Relaxed surfaces of ZnIn2Te4 (I-4)

Miller indices refer to the conventional cell with roughly a = 6.1 Å, c = 12.2 Å. A slab's termination, or an adsorbate's site, needn't be the most stable one. Unless it was free, the lattice is the bulk crystal's, which may come from another functional.

A (110) slab (16 In, 32 Te and 8 Zn atoms), relaxed in r2SCAN+rVV10 with the first 32 atoms held:
56
Lattice="8.7046 0 0 0 12.3472 0 0 0 31.7491" pbc="T T F"
In 0 0 11.522
Zn 4.352 0 11.522
Zn 0 6.174 11.522
In 4.352 6.174 11.522
Te 2.271 1.634 11.746
Te 6.624 7.808 11.746
Te 0.224 4.54 13.603
Te 4.576 10.713 13.603
In 6.528 3.087 13.698
In 2.176 9.26 13.698
Te 4.128 4.54 13.794
Te 8.48 10.713 13.794
Te 2.081 1.634 15.65
Te 6.433 7.808 15.65
Zn 0 0 15.875
In 4.352 0 15.875
In 0 6.174 15.875
Zn 4.352 6.174 15.875
Te 6.624 1.634 16.099
Te 2.271 7.808 16.099
Te 4.576 4.54 17.956
Te 0.224 10.713 17.956
In 2.176 3.087 18.051
Te 8.48 4.54 18.146
In 6.528 9.26 18.051
Te 4.128 10.713 18.146
Te 6.433 1.634 20.003
Te 2.081 7.808 20.003
In 0 0 20.227
Zn 4.352 0 20.227
Zn 0 6.174 20.227
In 4.352 6.174 20.227
Te 2.245 8.723 6.524
Te 1.956 1.207 6.994
Zn 2.067 11.051 7.733
In 2.099 6.75 8.374
Te 4.237 4.873 8.999
Te 4.439 11.491 9.012
In 2.078 2.854 9.187
Te 0.033 4.94 9.152
Te 0.234 10.411 9.578
In 6.289 9.695 9.759
Te 6.456 1.693 11.282
Te 2.122 7.814 11.305
Te 2.23 1.64 20.444
Te 6.601 7.867 20.467
In 6.768 3.521 21.99
Te 4.118 4.238 22.171
In 2.274 9.028 22.562
Te 4.319 11.113 22.597
Te 8.618 5.317 22.737
Te 0.115 11.046 22.75
In 2.253 0.577 23.376
Zn 2.286 4.878 24.016
Te 2.396 7.38 24.755
Te 2.107 2.549 25.225

A (110) slab (24 In, 48 Te and 12 Zn atoms), relaxed in r2SCAN+rVV10 with the first 24 atoms held:
84
Lattice="8.7046 0 0 0 12.3472 0 0 0 40.4537" pbc="T T F"
Te 6.624 1.634 16.099
Te 2.271 7.808 16.099
Te 4.576 4.54 17.956
Te 0.224 10.713 17.956
In 2.176 3.087 18.051
Te 8.48 4.54 18.146
In 6.528 9.26 18.051
Te 4.128 10.713 18.146
Te 6.433 1.634 20.003
Te 2.081 7.808 20.003
In 0 0 20.227
Zn 4.352 0 20.227
Zn 0 6.174 20.227
In 4.352 6.174 20.227
Te 2.271 1.634 20.451
Te 6.624 7.808 20.451
Te 0.224 4.54 22.308
Te 4.576 10.713 22.308
In 6.528 3.087 22.403
In 2.176 9.26 22.403
Te 4.128 4.54 22.498
Te 8.48 10.713 22.498
Te 2.081 1.634 24.355
Te 6.433 7.808 24.355
Te 2.078 8.663 6.58
Te 1.892 1.024 7.015
Zn 1.918 10.913 7.881
In 2.028 6.723 8.452
Te 4.139 4.755 8.937
Te 4.372 11.375 9.031
In 1.952 2.783 9.104
Te 8.641 4.863 9.055
Te 0.161 10.348 9.827
In 6.185 9.619 10.038
Te 6.411 1.737 11.24
Zn 4.213 0.142 11.405
Zn 8.671 5.985 11.429
Te 2.105 7.646 11.396
In 4.26 5.843 11.522
In 8.67 0.092 11.618
Te 2.181 1.783 11.742
Te 6.508 7.501 11.803
Te 4.506 10.801 13.476
Te 0.225 4.532 13.624
In 6.562 3.049 13.687
In 2.127 9.344 13.725
Te 4.132 4.412 13.902
Te 8.424 10.755 13.877
Te 6.418 7.835 15.637
Te 2.083 1.615 15.663
Zn 0.001 0.015 15.931
Zn 4.363 6.175 15.871
In 8.681 6.191 15.873
In 4.367 12.331 15.855
Zn 4.351 6.189 24.523
In 4.375 0.017 24.581
Zn 8.694 0.001 24.583
In 8.69 6.157 24.598
Te 6.639 1.661 24.817
Te 2.269 7.788 24.79
Te 4.632 4.581 26.577
Te 0.22 10.585 26.552
In 2.225 3.171 26.729
In 6.495 9.222 26.767
Te 4.127 10.706 26.83
Te 8.551 4.628 26.977
Te 6.549 1.327 28.65
Te 2.172 7.956 28.711
In 4.387 6.266 28.836
In 0.092 12.017 28.931
Zn 0.139 6.316 29.048
Zn 4.385 12.158 29.024
Te 2.248 1.473 29.057
Te 6.646 7.911 29.214
In 6.872 3.445 30.415
Te 4.191 4.175 30.626
In 2.4 8.957 31.35
Te 8.685 5.201 31.423
Te 4.416 11.036 31.399
Te 0.214 10.928 31.517
In 2.324 0.549 32.001
Zn 2.434 4.739 32.572
Te 2.46 7.198 33.439
Te 2.274 2.489 33.873
